Relaxed structures from a DFT study of CH3N(CH2)CHC(CH2)O adsorbed on Cu(111)

They can include metastable forms and reference structures, such as a clean host or a free molecule. Learned potentials proposed many of the starting structures, and made any amorphous part.

A slab (C5Cu64H8NO), relaxed in rev-vdW-DF2 with the first 32 atoms held:
79
Lattice="10.2041 0 0 -5.102 8.837 0 0 0 22.5" pbc="T T F"
Cu 1.276 0.736 6
Cu 3.826 0.736 6
Cu 6.378 0.736 6
Cu 8.929 0.736 6
Cu 0 2.946 6
Cu 2.551 2.946 6
Cu 5.102 2.946 6
Cu 7.653 2.946 6
Cu -1.276 5.155 6
Cu 1.275 5.155 6
Cu 3.826 5.155 6
Cu 6.378 5.155 6
Cu -2.551 7.364 6
Cu 0 7.364 6
Cu 2.551 7.364 6
Cu 5.102 7.364 6
Cu 0 0 8.083
Cu 2.551 0 8.083
Cu 5.102 0 8.083
Cu 7.653 0 8.083
Cu -1.276 2.209 8.083
Cu 1.275 2.209 8.083
Cu 3.826 2.209 8.083
Cu 6.378 2.209 8.083
Cu -2.551 4.418 8.083
Cu 0 4.418 8.083
Cu 2.551 4.418 8.083
Cu 5.102 4.418 8.083
Cu -3.827 6.628 8.083
Cu -1.276 6.628 8.083
Cu 1.276 6.628 8.083
Cu 3.826 6.628 8.083
Cu -0.024 1.491 10.138
Cu 7.622 1.489 10.126
Cu -1.311 3.699 10.134
Cu 6.331 3.693 10.149
Cu -2.575 5.909 10.13
Cu -0.029 5.91 10.14
Cu -3.85 8.109 10.135
Cu 1.245 8.11 10.127
Cu 3.798 8.112 10.142
Cu 2.538 1.492 10.19
Cu 5.043 1.501 10.202
Cu 1.258 3.688 10.157
Cu 3.79 3.708 10.228
Cu 2.538 5.889 10.166
Cu 5.062 5.897 10.156
Cu -1.304 8.134 10.153
Cu 6.377 0.731 12.147
Cu 1.201 0.718 12.178
Cu 8.888 0.751 12.204
Cu -0.084 2.95 12.185
Cu 2.433 2.917 12.245
Cu 7.631 2.96 12.195
Cu -1.308 5.171 12.202
Cu 1.214 5.182 12.178
Cu 6.391 5.189 12.173
Cu -2.59 7.36 12.187
Cu -0.025 7.365 12.194
Cu 2.515 7.393 12.192
Cu 5.079 7.406 12.197
Cu 5.134 2.988 12.276
Cu 3.839 5.256 12.312
Cu 3.788 0.672 12.358
O 2.456 3.302 14.232
H 6.576 0.706 14.427
C 3.633 3.823 14.393
C 3.815 5.253 14.387
C 3.74 0.776 14.472
H 2.743 1.214 14.555
C 4.811 2.978 14.577
H 2.928 5.813 14.697
H 4.756 5.642 14.787
N 4.748 1.646 14.904
H 5.708 3.477 14.945
H -1.256 8.624 14.924
C 5.996 1.03 15.325
H 5.783 0.147 15.939
H 6.603 1.748 15.889

A slab (C5Cu64H8NO), relaxed in rev-vdW-DF2 with the first 32 atoms held:
79
Lattice="10.2041 0 0 -5.102 8.837 0 0 0 22.5" pbc="T T F"
Cu 1.276 0.736 6
Cu 3.826 0.736 6
Cu 6.378 0.736 6
Cu 8.929 0.736 6
Cu 0 2.946 6
Cu 2.551 2.946 6
Cu 5.102 2.946 6
Cu 7.653 2.946 6
Cu -1.276 5.155 6
Cu 1.275 5.155 6
Cu 3.826 5.155 6
Cu 6.378 5.155 6
Cu -2.551 7.364 6
Cu 0 7.364 6
Cu 2.551 7.364 6
Cu 5.102 7.364 6
Cu 0 0 8.083
Cu 2.551 0 8.083
Cu 5.102 0 8.083
Cu 7.653 0 8.083
Cu -1.276 2.209 8.083
Cu 1.275 2.209 8.083
Cu 3.826 2.209 8.083
Cu 6.378 2.209 8.083
Cu -2.551 4.418 8.083
Cu 0 4.418 8.083
Cu 2.551 4.418 8.083
Cu 5.102 4.418 8.083
Cu -3.827 6.628 8.083
Cu -1.276 6.628 8.083
Cu 1.276 6.628 8.083
Cu 3.826 6.628 8.083
Cu -0.022 1.495 10.127
Cu 2.517 1.49 10.139
Cu 5.071 1.489 10.132
Cu 7.619 1.489 10.127
Cu -1.302 3.702 10.137
Cu 6.346 3.705 10.134
Cu -2.579 5.918 10.131
Cu -1.31 8.124 10.129
Cu 1.26 8.107 10.148
Cu 1.251 3.726 10.161
Cu 3.799 3.72 10.156
Cu -0.012 5.907 10.156
Cu 2.515 5.901 10.226
Cu 5.057 5.93 10.19
Cu -3.877 8.112 10.155
Cu 3.797 8.091 10.202
Cu 8.895 0.801 12.15
Cu 1.248 0.779 12.194
Cu 3.79 0.764 12.203
Cu 6.34 0.771 12.193
Cu 2.521 2.941 12.174
Cu 5.1 2.933 12.181
Cu -0.045 2.962 12.183
Cu 7.622 2.966 12.199
Cu 3.875 5.127 12.249
Cu -1.336 5.174 12.191
Cu 6.391 5.166 12.172
Cu -2.568 7.396 12.186
Cu -0.071 7.419 12.172
Cu 1.153 5.168 12.312
Cu 2.46 7.428 12.271
Cu 5.13 7.431 12.362
O 3.574 4.999 14.244
C 1.198 5.142 14.383
C 2.516 5.731 14.407
H 8.753 1.031 14.452
C 5.054 7.412 14.483
H 5.204 6.333 14.562
C 2.621 7.167 14.618
H 1.18 4.091 14.689
H 0.376 5.739 14.789
N 3.79 7.815 14.921
H -4.359 8.024 14.922
H 1.727 7.676 14.979
C 8.767 0.366 15.346
H 7.833 0.509 15.901
H 9.625 0.637 15.972

A slab (C5Cu64H8NO), relaxed in rev-vdW-DF2 with the first 32 atoms held:
79
Lattice="10.2041 0 0 -5.102 8.837 0 0 0 22.5" pbc="T T F"
Cu 1.276 0.736 6
Cu 3.826 0.736 6
Cu 6.378 0.736 6
Cu 8.929 0.736 6
Cu 0 2.946 6
Cu 2.551 2.946 6
Cu 5.102 2.946 6
Cu 7.653 2.946 6
Cu -1.276 5.155 6
Cu 1.275 5.155 6
Cu 3.826 5.155 6
Cu 6.378 5.155 6
Cu -2.551 7.364 6
Cu 0 7.364 6
Cu 2.551 7.364 6
Cu 5.102 7.364 6
Cu 0 0 8.083
Cu 2.551 0 8.083
Cu 5.102 0 8.083
Cu 7.653 0 8.083
Cu -1.276 2.209 8.083
Cu 1.275 2.209 8.083
Cu 3.826 2.209 8.083
Cu 6.378 2.209 8.083
Cu -2.551 4.418 8.083
Cu 0 4.418 8.083
Cu 2.551 4.418 8.083
Cu 5.102 4.418 8.083
Cu -3.827 6.628 8.083
Cu -1.276 6.628 8.083
Cu 1.276 6.628 8.083
Cu 3.826 6.628 8.083
Cu 7.625 1.492 10.135
Cu 6.355 3.695 10.128
Cu -2.557 5.9 10.149
Cu -0.024 5.909 10.135
Cu 5.077 5.897 10.126
Cu -3.855 8.121 10.139
Cu 1.247 8.119 10.138
Cu 3.805 8.115 10.13
Cu -0.015 1.502 10.177
Cu 2.521 1.489 10.22
Cu 5.059 1.488 10.158
Cu -1.273 3.691 10.176
Cu 1.246 3.695 10.19
Cu 3.785 3.685 10.153
Cu 2.499 5.896 10.165
Cu -1.309 8.147 10.167
Cu 1.155 0.637 12.208
Cu 8.848 0.738 12.185
Cu 6.369 0.764 12.202
Cu 2.557 3.037 12.246
Cu 5.111 2.997 12.178
Cu 7.608 2.965 12.191
Cu -1.301 5.196 12.229
Cu 3.804 5.192 12.184
Cu 6.358 5.17 12.199
Cu 5.033 7.327 12.175
Cu -2.585 7.354 12.178
Cu -0.028 7.424 12.17
Cu 2.521 7.403 12.188
Cu 3.875 0.767 12.339
Cu -0.067 2.913 12.293
Cu 1.2 5.259 12.274
C 0.402 4.79 14.093
O 1.36 0.639 14.187
C 1.948 2.949 14.235
C 2.29 1.54 14.3
N 0.538 3.33 14.254
C 3.684 1.127 14.369
H -0.612 5.081 14.417
H 4.395 1.883 14.723
H 1.115 5.344 14.736
H 3.827 0.146 14.833
H 2.603 3.637 14.79
H -1.27 3.119 15.315
C -0.218 2.822 15.425
H -0.146 1.73 15.451
H 0.194 3.256 16.354

A slab (C5Cu64H8NO), relaxed in rev-vdW-DF2 with the first 32 atoms held:
79
Lattice="10.2041 0 0 -5.102 8.837 0 0 0 22.5" pbc="T T F"
Cu 1.276 0.736 6
Cu 3.826 0.736 6
Cu 6.378 0.736 6
Cu 8.929 0.736 6
Cu 0 2.946 6
Cu 2.551 2.946 6
Cu 5.102 2.946 6
Cu 7.653 2.946 6
Cu -1.276 5.155 6
Cu 1.275 5.155 6
Cu 3.826 5.155 6
Cu 6.378 5.155 6
Cu -2.551 7.364 6
Cu 0 7.364 6
Cu 2.551 7.364 6
Cu 5.102 7.364 6
Cu 0 0 8.083
Cu 2.551 0 8.083
Cu 5.102 0 8.083
Cu 7.653 0 8.083
Cu -1.276 2.209 8.083
Cu 1.275 2.209 8.083
Cu 3.826 2.209 8.083
Cu 6.378 2.209 8.083
Cu -2.551 4.418 8.083
Cu 0 4.418 8.083
Cu 2.551 4.418 8.083
Cu 5.102 4.418 8.083
Cu -3.827 6.628 8.083
Cu -1.276 6.628 8.083
Cu 1.276 6.628 8.083
Cu 3.826 6.628 8.083
Cu -0.021 1.482 10.138
Cu 2.53 1.491 10.144
Cu 1.259 3.703 10.134
Cu 2.511 5.912 10.134
Cu 5.065 5.905 10.12
Cu 1.24 8.125 10.13
Cu 3.789 8.122 10.123
Cu 5.073 1.506 10.164
Cu 7.63 1.514 10.164
Cu -1.307 3.704 10.161
Cu 3.828 3.695 10.173
Cu 6.355 3.693 10.184
Cu -2.588 5.919 10.194
Cu -0.055 5.898 10.164
Cu -3.83 8.107 10.166
Cu -1.313 8.115 10.158
Cu 6.359 0.738 12.183
Cu 8.921 0.734 12.196
Cu 1.258 0.753 12.202
Cu 3.8 0.768 12.189
Cu 0.025 2.941 12.175
Cu 2.521 2.961 12.204
Cu -1.315 5.171 12.239
Cu 1.234 5.169 12.205
Cu 3.733 5.199 12.183
Cu 6.228 5.221 12.168
Cu -0.001 7.39 12.179
Cu 2.511 7.39 12.205
Cu 5.041 7.405 12.15
Cu 7.698 2.914 12.252
Cu 5.079 2.955 12.343
Cu -2.527 7.412 12.376
O -2.388 4.163 13.999
C 5.625 3.254 14.33
C 6.562 4.366 14.359
H -1.53 6.245 14.508
C -2.22 7.089 14.464
H 6.094 2.299 14.595
H -4.731 8.419 14.577
H 4.674 3.421 14.849
C 6.062 5.626 14.817
H -1.806 8.008 14.886
N -3.47 6.788 15.014
H 5.03 5.637 15.164
C -4.272 7.925 15.46
H -3.629 8.646 15.977
H 5.138 7.582 16.133

A slab (C5Cu64H8NO), relaxed in rev-vdW-DF2 with the first 32 atoms held:
79
Lattice="10.2041 0 0 -5.102 8.837 0 0 0 22.5" pbc="T T F"
Cu 1.276 0.736 6
Cu 3.826 0.736 6
Cu 6.378 0.736 6
Cu 8.929 0.736 6
Cu 0 2.946 6
Cu 2.551 2.946 6
Cu 5.102 2.946 6
Cu 7.653 2.946 6
Cu -1.276 5.155 6
Cu 1.275 5.155 6
Cu 3.826 5.155 6
Cu 6.378 5.155 6
Cu -2.551 7.364 6
Cu 0 7.364 6
Cu 2.551 7.364 6
Cu 5.102 7.364 6
Cu 0 0 8.083
Cu 2.551 0 8.083
Cu 5.102 0 8.083
Cu 7.653 0 8.083
Cu -1.276 2.209 8.083
Cu 1.275 2.209 8.083
Cu 3.826 2.209 8.083
Cu 6.378 2.209 8.083
Cu -2.551 4.418 8.083
Cu 0 4.418 8.083
Cu 2.551 4.418 8.083
Cu 5.102 4.418 8.083
Cu -3.827 6.628 8.083
Cu -1.276 6.628 8.083
Cu 1.276 6.628 8.083
Cu 3.826 6.628 8.083
Cu 5.071 1.485 10.14
Cu -0.016 5.919 10.114
Cu 2.538 5.912 10.121
Cu 1.263 8.126 10.125
Cu 3.818 8.117 10.123
Cu -0.024 1.492 10.15
Cu 2.519 1.502 10.175
Cu 7.626 1.51 10.169
Cu -1.299 3.699 10.186
Cu 1.231 3.685 10.174
Cu 3.763 3.686 10.166
Cu 6.354 3.692 10.163
Cu -2.565 5.891 10.195
Cu 5.096 5.884 10.152
Cu -3.825 8.087 10.158
Cu -1.323 8.106 10.169
Cu 1.245 0.681 12.177
Cu 8.887 0.711 12.187
Cu 3.772 0.757 12.204
Cu 6.332 0.761 12.201
Cu -0.069 2.869 12.249
Cu 4.984 2.928 12.18
Cu 6.27 5.128 12.243
Cu -1.147 5.242 12.167
Cu 1.311 5.242 12.154
Cu 3.788 5.182 12.19
Cu 2.538 7.406 12.193
Cu 5.058 7.364 12.196
Cu 0.021 7.46 12.159
Cu 7.578 2.919 12.259
Cu 2.432 2.996 12.387
Cu -2.562 7.335 12.382
O 7.388 4.137 13.936
C 1.476 3.278 14.213
C -0.491 4.708 14.227
C -1.882 5.044 14.18
N 0.001 3.356 14.267
C -2.289 6.449 14.28
H 1.796 2.356 14.714
H 1.938 4.146 14.713
H 0.184 5.462 14.651
H -3.293 6.561 14.709
H -1.552 7.108 14.753
H -0.259 1.471 15.166
H 8.512 2.54 15.231
C -0.6 2.505 15.318
H -0.286 2.859 16.316
